Relaxed structures from a DFT study of an O vacancy holding one H in amorphous InGaZnO4 of low density (5.53 g/cm³)

They can include metastable forms and reference structures, such as a clean host or a free molecule. Learned potentials proposed many of the starting structures, and made any amorphous part.

A periodic cell (Ga24HIn24O95Zn24, charge +1), relaxed in r2SCAN:
168
Lattice="13.2654 0 0 0 13.2654 0 0 0 13.2654" pbc="T T T"
In 7.636 1.784 0.051
O 3.005 5.627 0.085
O 11.391 2.994 0.212
Ga 2.815 1.697 0.295
Zn 13.133 2.18 0.742
Zn 10.39 9.513 0.691
O 6.7 8.69 0.821
O 5.556 4.165 0.875
O 3.663 8.643 1.028
O 8.718 10.749 1.05
O 6.293 0.488 1.069
O 7.982 5.733 1.232
Zn 9.977 5.948 1.288
O 4.207 12.006 1.284
In 10.045 12.427 1.304
O 1.937 0.437 1.372
In 5.126 10.039 1.428
Ga 2.368 11.899 1.491
Zn 3.788 4.665 1.615
O 3.171 2.864 1.657
O 8.2 2.795 1.805
Zn 10.236 3.035 1.847
Ga 7.11 4.267 1.836
Ga 7.552 7.423 1.794
O 9.399 7.825 1.771
O 12.152 12.528 1.755
O 11.252 9.797 2.39
Ga 5.435 13.064 2.532
O 10.229 1.233 2.565
O 10.721 4.739 2.601
O 0.159 2.172 2.685
Zn 3.418 7.781 2.685
O 1.446 11.069 2.81
Zn 8.08 10.726 2.894
O 4.033 5.967 2.995
Zn 12.712 10.906 2.981
O 6.182 11.237 2.996
In 2.313 1.669 3.109
Ga 10.171 8.606 3.247
In 12.085 0.712 3.356
O 6.623 7.362 3.4
O 9.222 12.231 3.363
O 3.954 9.872 3.49
O 3.941 0.386 3.599
O 6.697 4.501 3.663
In 8.499 0.932 3.811
O 6.473 0.579 4.008
Ga 5.557 5.966 3.997
O 11.247 7.363 4.073
O 2.179 8.008 4.121
O 8.769 9.386 4.133
Ga 2.054 9.894 4.138
Ga 11.015 5.523 4.195
Zn 0.012 3.214 4.529
Ga 5.253 10.632 4.543
O 12.186 12.285 4.517
O 0.094 9.78 4.615
O 1.913 2.89 4.67
O 9 2.689 4.923
Ga 8.03 4.25 4.934
Zn 7.393 8.304 4.913
O 9.324 5.609 5.003
Zn 10.26 11.789 4.983
O 11.941 1.915 5.146
Ga 4.981 0.499 5.155
O 12.464 4.875 5.166
In 12.062 8.505 5.595
O 4.887 6.187 5.688
In 2.96 6.966 5.68
O 5.906 9.374 5.688
O 2.187 10.916 5.711
O 4.952 12.003 5.79
O 9.439 0.175 5.88
Ga 10.358 1.852 5.983
In 0.088 11.418 5.998
O 10.984 10.377 6.074
O 4.539 1.913 6.209
In 2.997 3.417 6.332
O 2.009 5.273 6.415
O 7.169 4.406 6.517
O 0.232 7.351 6.523
Ga 0.178 5.54 6.605
O 7.646 7.347 6.618
Ga 9.254 6.483 6.675
O 10.598 7.708 7.027
In 3.677 10.839 7.121
H 0.158 13.059 7.055
O 2.988 8.432 7.224
Zn 5.919 5.635 7.34
O 1.544 2.495 7.494
Zn 8.522 0.391 7.611
Zn 1.104 8.682 7.579
In 6.44 8.8 7.64
O 7.137 1.791 7.704
O 9.784 5.086 7.73
In 10.063 9.584 7.728
O 0.016 10.283 7.707
O 9.989 2.095 7.783
Ga 5.441 2.464 7.779
O 4.487 4.114 7.824
In 8.381 3.507 7.995
O 8.099 10.006 7.973
In 1.287 0.583 8.24
O 12.961 4.871 8.281
O 2.773 12.31 8.251
O 4.829 9.877 8.614
O 5.571 7.106 8.655
Ga 0.662 3.411 8.864
In 3.599 7.886 9.148
O 4.786 1.539 9.204
O 7.937 12.824 9.241
In 11.03 5.464 9.304
O 13.036 1.844 9.42
O 7.153 4.31 9.371
Zn 11.061 2.107 9.454
Zn 3.664 4.682 9.492
O 0.889 8.642 9.52
Ga 12.872 10.039 9.478
O 11.027 10.098 9.483
Zn 7.89 10.867 9.621
Zn 6.269 0.481 9.718
O 2.101 3.468 10.011
Ga 3.172 12.372 10.046
O 2.607 6.278 10.052
O 2.066 0.555 10.267
O 11.691 7.173 10.33
O 11.028 3.771 10.475
O 9.193 6.14 10.53
O 4.975 12.344 10.512
O 10.215 0.848 10.621
Zn 3.627 2.07 10.606
Zn 6.259 7.421 10.568
O 6.977 9.271 10.635
In 0.517 7.008 10.732
In 5.054 10.223 10.806
O 2.949 10.685 10.793
Ga 7.889 4.915 10.906
O 0.02 10.91 11.04
O 4.424 8.216 11.087
Ga 8.735 13.189 11.132
Zn 0.609 1.463 11.193
O 4.239 3.934 11.316
Zn 10.497 10.475 11.263
O 8.707 11.334 11.317
O 7.034 0.621 11.603
O 0.228 5.194 11.628
Ga 10.296 7.156 11.62
O 6.485 5.944 11.678
Ga 1.523 10.092 11.773
In 2.107 4.434 11.933
O 7.419 3.548 12.161
Zn 11.747 4.475 12.206
O 1.415 8.314 12.193
O 9.715 8.801 12.212
O 3.96 1.114 12.314
Zn 10.858 1.521 12.309
Ga 5.703 4.384 12.328
O 12.7 0.775 12.536
In 7.755 9.853 12.632
O 1.396 2.586 12.708
In 3.278 7.503 12.659
O 5.807 10.822 12.737
In 5.365 12.88 12.65
O 10.902 6.064 12.931
O 11.074 11.152 12.948
In 12.886 12.067 13.028
O 9.308 0.491 13.086
O 1.501 11.235 13.251

A periodic cell (Ga24HIn24O95Zn24, charge +1), relaxed in HSE06:
168
Lattice="13.2654 0 0 0 13.2654 0 0 0 13.2654" pbc="T T T"
In 7.629 1.779 0.054
O 3.014 5.639 0.053
O 11.402 2.989 0.223
Ga 2.812 1.693 0.296
Zn 13.136 2.174 0.744
Zn 10.391 9.511 0.685
O 6.712 8.729 0.842
O 5.55 4.182 0.865
O 3.685 8.628 1.025
O 8.727 10.761 1.045
O 6.271 0.498 1.064
O 7.966 5.762 1.216
Zn 9.967 5.956 1.291
O 4.199 11.996 1.292
In 10.04 12.426 1.311
O 1.953 0.438 1.384
In 5.116 10.043 1.431
Ga 2.361 11.897 1.491
O 3.155 2.869 1.648
Zn 3.782 4.674 1.597
O 8.206 2.834 1.75
Ga 7.109 4.289 1.812
Ga 7.553 7.443 1.797
O 9.398 7.833 1.775
O 12.13 12.533 1.758
Zn 10.229 3.032 1.852
O 11.274 9.779 2.381
Ga 5.441 13.066 2.533
O 10.211 1.235 2.604
O 10.71 4.746 2.604
O 0.158 2.138 2.693
Zn 3.414 7.766 2.679
O 1.453 11.054 2.809
Zn 8.084 10.729 2.892
O 4.043 5.96 2.989
Zn 12.72 10.897 2.988
O 6.18 11.244 2.993
In 2.323 1.677 3.104
Ga 10.183 8.608 3.241
In 12.07 0.703 3.367
O 6.629 7.361 3.399
O 9.242 12.219 3.375
O 3.965 9.872 3.488
O 3.961 0.412 3.592
O 6.717 4.516 3.648
In 8.515 0.891 3.874
O 6.489 0.573 4.011
Ga 5.562 5.968 3.988
O 11.249 7.37 4.08
O 2.199 8.008 4.132
O 8.78 9.384 4.117
Ga 2.069 9.889 4.139
Ga 11.03 5.529 4.189
Zn 0.012 3.2 4.521
Ga 5.254 10.64 4.538
O 12.211 12.282 4.527
O 0.108 9.774 4.634
O 1.916 2.866 4.673
O 8.99 2.678 4.94
Ga 8.044 4.253 4.919
Zn 7.4 8.313 4.905
O 9.352 5.591 5.017
Zn 10.288 11.78 5.001
Ga 4.991 0.51 5.149
O 11.934 1.908 5.149
O 12.481 4.877 5.148
In 12.066 8.501 5.595
O 4.881 6.203 5.671
In 2.956 6.965 5.69
O 5.929 9.4 5.685
O 2.213 10.908 5.709
O 4.947 12.012 5.778
O 9.449 0.174 5.888
Ga 10.36 1.857 5.992
In 0.121 11.411 5.994
O 10.993 10.356 6.091
O 4.534 1.913 6.209
In 2.989 3.407 6.327
O 2.008 5.265 6.384
O 7.191 4.445 6.5
O 0.216 7.348 6.537
Ga 0.18 5.538 6.595
O 7.667 7.369 6.61
Ga 9.257 6.481 6.676
O 10.594 7.712 7.018
H 0.194 13.073 7.026
In 3.689 10.864 7.123
O 2.971 8.401 7.242
Zn 5.9 5.635 7.317
O 1.565 2.485 7.504
Zn 8.509 0.414 7.619
O 7.132 1.813 7.648
Zn 1.089 8.67 7.611
In 6.448 8.808 7.623
In 10.061 9.567 7.729
O 0.069 10.331 7.723
O 9.982 2.108 7.784
Ga 5.435 2.461 7.78
O 4.475 4.109 7.816
O 9.772 5.099 7.755
In 8.374 3.517 7.965
O 8.109 9.984 7.999
In 1.299 0.578 8.231
O 12.951 4.844 8.253
O 2.792 12.322 8.252
O 5.594 7.122 8.643
O 4.829 9.879 8.597
Ga 0.648 3.393 8.851
In 3.631 7.866 9.131
O 4.802 1.547 9.214
O 7.928 12.833 9.247
In 11.03 5.438 9.314
O 13.041 1.815 9.395
O 7.159 4.26 9.367
Zn 11.063 2.093 9.456
Zn 3.625 4.674 9.485
O 0.823 8.648 9.537
O 11.023 10.107 9.47
Ga 12.863 10.077 9.472
Zn 7.877 10.877 9.624
Zn 6.261 0.472 9.746
O 2.065 3.476 10.019
O 2.595 6.295 10.011
Ga 3.173 12.372 10.048
O 2.072 0.556 10.253
O 11.676 7.135 10.338
O 11.11 3.76 10.476
O 4.97 12.333 10.52
O 10.194 0.863 10.637
Zn 3.624 2.065 10.611
O 9.192 6.088 10.557
Zn 6.257 7.435 10.575
In 0.503 7.025 10.747
O 6.957 9.29 10.659
In 5.037 10.22 10.811
O 2.942 10.697 10.806
Ga 7.863 4.888 10.897
O 0.016 10.937 11.036
O 4.407 8.218 11.078
Ga 8.732 13.186 11.142
Zn 0.608 1.451 11.182
O 4.21 3.924 11.316
Zn 10.486 10.455 11.261
O 8.708 11.335 11.317
O 7.034 0.601 11.624
O 6.458 5.923 11.643
Ga 10.28 7.137 11.621
O 0.25 5.243 11.683
Ga 1.506 10.111 11.77
In 2.096 4.43 11.939
O 7.381 3.527 12.149
Zn 11.762 4.488 12.226
O 1.416 8.334 12.188
O 9.699 8.789 12.204
O 3.949 1.093 12.32
Zn 10.86 1.513 12.326
Ga 5.679 4.377 12.319
O 12.705 0.763 12.532
In 7.749 9.876 12.639
O 1.399 2.579 12.703
In 3.263 7.519 12.654
O 5.792 10.826 12.737
In 5.358 12.875 12.659
O 10.899 6.07 12.941
O 11.075 11.143 12.944
In 12.868 12.066 13.034
O 9.304 0.491 13.105
O 1.474 11.239 13.26

A periodic cell (Ga24HIn24O95Zn24, net moment 1 μB), relaxed in r2SCAN:
168
Lattice="13.2654 0 0 0 13.2654 0 0 0 13.2654" pbc="T T T"
In 7.645 1.772 0.065
O 2.94 5.591 0.096
O 11.406 3.001 0.21
Ga 2.797 1.677 0.256
Zn 13.153 2.18 0.722
Zn 10.388 9.514 0.718
O 5.588 4.144 0.864
O 6.729 8.697 0.853
O 3.682 8.566 1.004
O 6.269 0.489 1.056
O 8.725 10.752 1.053
O 1.918 0.407 1.335
O 8.011 5.738 1.259
Zn 10.007 5.962 1.282
O 4.19 11.981 1.26
In 10.063 12.417 1.318
In 5.103 10.004 1.423
Ga 2.344 11.856 1.396
O 3.205 2.804 1.632
Zn 3.792 4.616 1.562
O 8.22 2.789 1.821
Ga 7.13 4.266 1.84
Ga 7.579 7.429 1.828
O 9.434 7.828 1.795
O 12.168 12.523 1.776
Zn 10.262 3.051 1.861
O 11.23 9.832 2.435
Ga 5.426 13.049 2.52
O 10.256 1.25 2.586
O 10.753 4.765 2.611
Zn 3.401 7.687 2.638
O 0.175 2.171 2.672
O 1.453 11.012 2.739
Zn 8.069 10.745 2.892
O 4.039 5.895 2.963
Zn 12.727 10.902 3.01
O 6.171 11.246 2.99
In 2.32 1.643 3.088
Ga 10.163 8.629 3.298
In 12.11 0.716 3.37
O 6.612 7.334 3.409
O 3.984 9.836 3.446
O 9.233 12.242 3.369
O 3.94 0.361 3.593
O 6.707 4.487 3.668
In 8.506 0.95 3.81
O 6.477 0.593 3.988
Ga 5.538 5.936 3.988
O 11.261 7.41 4.134
O 2.187 7.971 4.085
O 8.691 9.359 4.099
Ga 2.087 9.856 4.073
Ga 11.036 5.564 4.206
Zn 0.037 3.234 4.534
Ga 5.239 10.627 4.535
O 1.937 2.906 4.634
O 0.144 9.817 4.647
O 12.238 12.306 4.57
O 9.013 2.71 4.927
Ga 8.046 4.274 4.939
Zn 7.335 8.297 4.932
O 9.337 5.637 5.003
Zn 10.297 11.819 4.993
Ga 4.989 0.482 5.145
O 11.957 1.943 5.149
O 12.492 4.91 5.168
O 2.324 10.915 5.61
O 4.865 6.193 5.671
In 2.946 7.015 5.722
In 12.097 8.568 5.655
O 5.843 9.358 5.71
O 4.99 11.998 5.791
O 9.461 0.193 5.877
Ga 10.371 1.873 5.985
O 10.861 10.306 6
In 0.309 11.505 5.977
O 4.529 1.901 6.186
In 2.969 3.39 6.346
O 2.018 5.279 6.433
O 7.187 4.452 6.522
Ga 0.19 5.576 6.62
O 0.252 7.395 6.6
O 7.642 7.357 6.637
Ga 9.256 6.498 6.688
O 10.608 7.703 7.093
In 3.714 10.769 7.118
O 2.978 8.485 7.218
Zn 5.881 5.643 7.317
O 1.475 2.43 7.445
Zn 8.542 0.404 7.617
O 7.159 1.805 7.624
Ga 5.452 2.433 7.745
O 9.797 5.087 7.721
In 6.396 8.77 7.672
In 10.009 9.587 7.713
O 13.209 10.29 7.674
O 9.997 2.1 7.786
O 4.504 4.086 7.809
Zn 1.054 8.727 7.751
In 8.387 3.517 7.991
O 8.045 9.992 7.983
In 1.155 0.482 8.177
O 2.714 12.216 8.223
O 12.98 4.878 8.284
O 4.854 9.886 8.643
O 5.489 7.077 8.666
Ga 0.691 3.399 8.843
H 12.776 12.648 8.894
O 4.815 1.516 9.179
In 3.48 7.872 9.22
Ga 12.612 11.072 9.242
O 7.951 12.834 9.244
In 11.052 5.486 9.288
O 13.006 1.912 9.446
O 7.188 4.275 9.409
O 10.858 10.486 9.38
Zn 11.044 2.135 9.477
Zn 3.799 4.649 9.528
O 1.446 8.523 9.594
Zn 7.91 10.858 9.633
Zn 6.27 0.449 9.726
O 2.164 3.437 9.944
Ga 3.16 12.365 10.01
O 2.044 0.547 10.195
O 2.75 6.15 10.292
O 11.711 7.224 10.29
O 10.919 3.807 10.478
O 9.211 6.184 10.517
O 4.971 12.336 10.491
O 10.216 0.85 10.638
Zn 3.607 2.022 10.56
Zn 6.211 7.403 10.578
In 0.514 7.045 10.723
O 6.981 9.246 10.656
In 5.048 10.214 10.809
O 2.948 10.718 10.822
Ga 7.949 4.917 10.915
O 13.182 10.856 10.977
O 4.422 8.226 11.119
Ga 8.736 13.184 11.135
Zn 0.618 1.452 11.169
O 4.292 3.845 11.334
Zn 10.514 10.469 11.261
O 8.693 11.334 11.338
O 0.202 5.169 11.513
O 7.035 0.616 11.613
Ga 10.329 7.175 11.606
Ga 1.451 10.023 11.601
O 6.512 5.919 11.669
In 2.121 4.459 11.84
O 7.491 3.549 12.184
Zn 11.748 4.47 12.177
O 9.753 8.818 12.205
O 3.913 1.049 12.271
Zn 10.865 1.51 12.327
Ga 5.753 4.346 12.313
O 1.328 8.304 12.251
O 12.71 0.762 12.528
In 3.218 7.459 12.62
In 7.754 9.85 12.636
In 5.351 12.862 12.641
O 1.4 2.6 12.67
O 5.807 10.81 12.74
O 10.925 6.074 12.917
O 11.077 11.149 12.963
In 12.896 12.05 13.027
O 9.318 0.485 13.107
O 1.478 11.179 13.158

A periodic cell (Ga24HIn24O95Zn24, net moment 1 μB), relaxed in HSE06:
168
Lattice="13.2654 0 0 0 13.2654 0 0 0 13.2654" pbc="T T T"
In 7.64 1.766 0.066
O 2.944 5.605 0.07
O 11.413 3 0.221
Ga 2.795 1.684 0.255
Zn 13.159 2.189 0.722
Zn 10.389 9.518 0.707
O 5.584 4.17 0.859
O 6.736 8.732 0.867
O 6.253 0.497 1.05
O 3.694 8.561 0.999
O 8.73 10.762 1.046
O 8.001 5.765 1.238
O 1.934 0.418 1.349
Zn 10.003 5.974 1.284
O 4.184 11.973 1.269
In 10.054 12.418 1.323
In 5.093 10.01 1.42
Ga 2.34 11.868 1.412
Zn 3.785 4.633 1.548
O 3.192 2.817 1.625
O 8.224 2.824 1.768
Ga 7.133 4.288 1.816
Ga 7.579 7.448 1.823
O 9.432 7.839 1.792
O 12.143 12.532 1.777
Zn 10.253 3.049 1.866
O 11.252 9.816 2.42
Ga 5.434 13.051 2.519
O 10.237 1.255 2.624
O 10.741 4.774 2.614
Zn 3.394 7.686 2.637
O 0.173 2.146 2.68
O 1.459 11.01 2.751
Zn 8.071 10.745 2.889
O 4.05 5.902 2.956
Zn 12.732 10.899 3.016
O 6.168 11.249 2.986
In 2.331 1.658 3.083
Ga 10.175 8.631 3.284
In 12.095 0.713 3.377
O 6.625 7.336 3.405
O 3.986 9.839 3.444
O 9.247 12.231 3.376
O 3.958 0.388 3.581
O 6.73 4.505 3.652
In 8.52 0.912 3.869
O 6.492 0.583 3.991
Ga 5.548 5.942 3.974
O 11.261 7.414 4.134
O 2.202 7.974 4.101
O 8.71 9.36 4.087
Ga 2.092 9.854 4.083
Ga 11.047 5.569 4.202
Zn 0.036 3.223 4.524
Ga 5.238 10.63 4.529
O 1.94 2.888 4.638
O 12.26 12.309 4.573
O 0.145 9.81 4.66
O 9.003 2.701 4.94
Ga 8.057 4.277 4.929
Zn 7.349 8.306 4.926
O 9.363 5.62 5.021
Zn 10.321 11.815 5.005
Ga 4.994 0.488 5.136
O 11.951 1.937 5.152
O 12.504 4.909 5.151
O 4.865 6.201 5.65
O 2.326 10.892 5.63
In 2.953 7.005 5.725
In 12.092 8.561 5.653
O 5.869 9.381 5.701
O 4.974 12.003 5.775
O 9.468 0.195 5.882
Ga 10.372 1.879 5.991
O 10.88 10.305 6.023
In 0.314 11.489 5.981
O 4.526 1.895 6.184
In 2.962 3.375 6.344
O 2.02 5.27 6.409
O 7.207 4.483 6.51
Ga 0.195 5.569 6.61
O 0.228 7.384 6.6
O 7.649 7.37 6.632
Ga 9.254 6.5 6.692
O 10.595 7.717 7.078
In 3.721 10.793 7.124
O 2.988 8.45 7.23
Zn 5.869 5.651 7.294
O 1.492 2.407 7.449
Zn 8.529 0.426 7.625
O 7.156 1.826 7.583
Ga 5.448 2.425 7.741
O 9.786 5.105 7.749
Zn 1.057 8.707 7.744
In 6.392 8.78 7.655
In 10.014 9.585 7.718
O 13.245 10.298 7.683
O 9.989 2.115 7.785
O 4.5 4.075 7.794
In 8.382 3.53 7.968
O 8.057 9.96 8.008
In 1.157 0.472 8.182
O 2.722 12.225 8.227
O 12.976 4.85 8.26
O 4.871 9.916 8.624
O 5.493 7.098 8.652
Ga 0.686 3.379 8.827
H 12.776 12.643 8.874
O 4.826 1.521 9.183
In 3.466 7.835 9.219
Ga 12.624 11.063 9.243
O 7.939 12.838 9.247
In 11.056 5.464 9.3
O 13.011 1.889 9.426
O 7.199 4.23 9.409
O 10.875 10.47 9.376
Zn 11.046 2.125 9.478
Zn 3.795 4.619 9.525
O 1.44 8.467 9.582
Zn 7.89 10.862 9.633
Zn 6.259 0.44 9.75
O 2.143 3.43 9.947
Ga 3.156 12.36 10.013
O 2.044 0.539 10.193
O 2.774 6.126 10.282
O 11.697 7.2 10.295
O 10.99 3.799 10.483
O 9.214 6.139 10.544
O 4.959 12.328 10.502
Zn 3.603 2.009 10.565
Zn 6.192 7.412 10.573
O 10.195 0.866 10.651
In 0.491 7.067 10.748
O 6.957 9.261 10.68
In 5.03 10.211 10.804
O 2.938 10.722 10.832
Ga 7.924 4.899 10.911
O 13.191 10.866 10.978
O 4.396 8.231 11.106
Ga 8.731 13.182 11.137
Zn 0.619 1.454 11.163
O 4.276 3.823 11.341
Zn 10.505 10.457 11.258
O 8.693 11.336 11.334
O 7.035 0.598 11.63
O 0.223 5.211 11.554
O 6.484 5.902 11.636
Ga 10.313 7.164 11.608
Ga 1.447 10.053 11.635
In 2.123 4.469 11.826
O 7.46 3.534 12.179
Zn 11.762 4.486 12.198
O 1.333 8.325 12.25
O 9.74 8.811 12.195
O 3.902 1.03 12.281
Zn 10.865 1.505 12.342
Ga 5.735 4.339 12.309
O 12.715 0.76 12.526
In 3.209 7.473 12.618
In 7.743 9.872 12.638
In 5.343 12.858 12.648
O 1.405 2.606 12.665
O 5.79 10.815 12.737
O 10.932 6.091 12.926
O 11.079 11.151 12.957
In 12.877 12.061 13.037
O 9.315 0.487 13.126
O 1.454 11.199 13.182

A periodic cell (Ga24HIn24O95Zn24, charge -1), relaxed in r2SCAN:
168
Lattice="13.2654 0 0 0 13.2654 0 0 0 13.2654" pbc="T T T"
In 7.661 1.767 0.074
O 2.917 5.571 0.091
Ga 2.779 1.652 0.221
O 11.42 2.982 0.21
Zn 13.162 2.123 0.696
Zn 10.38 9.496 0.771
O 5.596 4.152 0.86
O 6.749 8.706 0.887
O 6.239 0.518 1.04
O 3.698 8.542 1
O 8.727 10.756 1.058
O 4.182 11.983 1.247
O 1.911 0.394 1.321
O 8.021 5.764 1.291
Zn 10.018 5.979 1.305
In 10.085 12.404 1.331
In 5.099 10.003 1.421
Ga 2.331 11.838 1.363
Zn 3.79 4.606 1.547
O 3.203 2.789 1.589
O 8.241 2.811 1.813
Ga 7.138 4.28 1.834
O 12.185 12.536 1.759
Zn 10.292 3.068 1.872
Ga 7.602 7.455 1.881
O 9.466 7.835 1.856
O 11.212 9.872 2.494
Ga 5.418 13.066 2.509
O 10.268 1.27 2.6
O 10.79 4.787 2.625
O 0.18 2.164 2.658
Zn 3.415 7.696 2.653
O 1.462 10.997 2.723
Zn 8.056 10.772 2.885
O 4.029 5.884 2.953
O 6.162 11.273 2.979
In 2.317 1.648 3.066
Zn 12.73 10.931 3.067
In 12.119 0.715 3.38
O 6.585 7.33 3.43
Ga 10.159 8.669 3.379
O 4.009 9.809 3.42
O 9.23 12.255 3.368
O 3.941 0.376 3.588
O 6.707 4.487 3.666
In 8.518 0.962 3.815
O 6.481 0.639 3.956
Ga 5.518 5.921 3.991
O 2.179 7.982 4.084
O 8.604 9.346 4.061
Ga 2.086 9.87 4.088
Ga 11.065 5.608 4.216
O 11.28 7.458 4.202
Zn 0.051 3.252 4.539
Ga 5.232 10.636 4.519
O 1.956 2.94 4.599
O 12.228 12.309 4.573
O 0.182 9.913 4.72
O 9.016 2.726 4.935
Ga 8.056 4.292 4.932
O 9.348 5.657 4.988
Zn 7.275 8.312 4.952
Zn 10.321 11.836 5
Ga 5.009 0.5 5.132
O 11.96 1.976 5.142
O 12.513 4.937 5.177
O 2.423 10.882 5.61
O 4.842 6.192 5.672
In 2.924 7.048 5.74
In 12.152 8.643 5.715
O 5.772 9.37 5.756
O 5.063 12.021 5.762
O 9.47 0.206 5.874
O 10.714 10.214 5.917
Ga 10.382 1.884 5.987
In 0.43 11.669 6.052
O 4.531 1.915 6.174
In 2.981 3.421 6.324
O 2.023 5.298 6.43
O 7.2 4.49 6.515
Ga 0.2 5.606 6.64
O 0.298 7.427 6.628
O 7.675 7.388 6.637
Ga 9.277 6.499 6.68
O 10.645 7.664 7.145
In 3.826 10.729 7.099
Zn 5.854 5.624 7.318
O 2.978 8.485 7.255
O 1.513 2.467 7.428
Zn 8.549 0.414 7.622
O 7.158 1.81 7.575
Ga 5.449 2.421 7.742
O 9.799 5.074 7.706
In 6.414 8.738 7.707
In 9.982 9.544 7.704
O 13.104 10.281 7.656
O 9.99 2.099 7.786
O 4.512 4.083 7.814
Zn 1.062 8.813 7.789
In 1.223 0.411 7.916
In 8.384 3.516 7.976
O 8.027 9.999 7.986
O 2.924 12.224 8.17
O 12.99 4.888 8.294
O 5.499 7.043 8.681
O 4.882 9.829 8.681
Ga 0.694 3.372 8.824
H 12.523 12.664 9.038
O 4.841 1.524 9.194
In 3.491 7.87 9.237
Ga 12.509 11.111 9.231
O 7.957 12.837 9.246
In 11.052 5.502 9.27
O 12.968 1.943 9.432
O 7.202 4.239 9.421
O 10.781 10.412 9.397
Zn 11.036 2.156 9.485
Zn 3.797 4.64 9.538
O 1.458 8.551 9.634
Zn 7.945 10.852 9.642
Zn 6.273 0.434 9.738
O 2.168 3.436 9.938
Ga 3.181 12.361 9.966
O 2.014 0.519 10.062
O 2.738 6.149 10.289
O 11.713 7.214 10.309
Zn 3.549 1.996 10.512
O 10.853 3.839 10.478
O 9.191 6.211 10.499
O 4.989 12.323 10.504
O 10.183 0.887 10.647
Zn 6.225 7.396 10.6
In 0.518 7.031 10.724
O 6.993 9.232 10.678
In 5.051 10.205 10.825
O 2.95 10.719 10.8
Ga 7.972 4.901 10.912
O 13.131 10.794 10.964
Zn 0.595 1.367 11.086
O 4.429 8.211 11.141
Ga 8.735 13.179 11.143
O 4.289 3.83 11.338
Zn 10.522 10.42 11.287
O 8.701 11.331 11.351
O 0.194 5.159 11.524
Ga 1.435 9.988 11.521
O 7.039 0.612 11.624
Ga 10.319 7.162 11.611
O 6.525 5.897 11.665
In 2.105 4.427 11.841
O 3.866 1.007 12.22
O 7.505 3.543 12.194
Zn 11.735 4.452 12.167
O 9.745 8.791 12.246
Zn 10.869 1.492 12.335
Ga 5.759 4.328 12.303
O 1.319 8.29 12.258
O 12.709 0.719 12.49
O 1.381 2.555 12.626
In 3.201 7.444 12.626
In 7.76 9.846 12.649
In 5.339 12.861 12.633
O 5.813 10.806 12.751
O 10.898 6.047 12.918
O 11.077 11.106 12.989
In 12.896 12.005 13.004
O 9.325 0.469 13.125
O 1.487 11.157 13.117
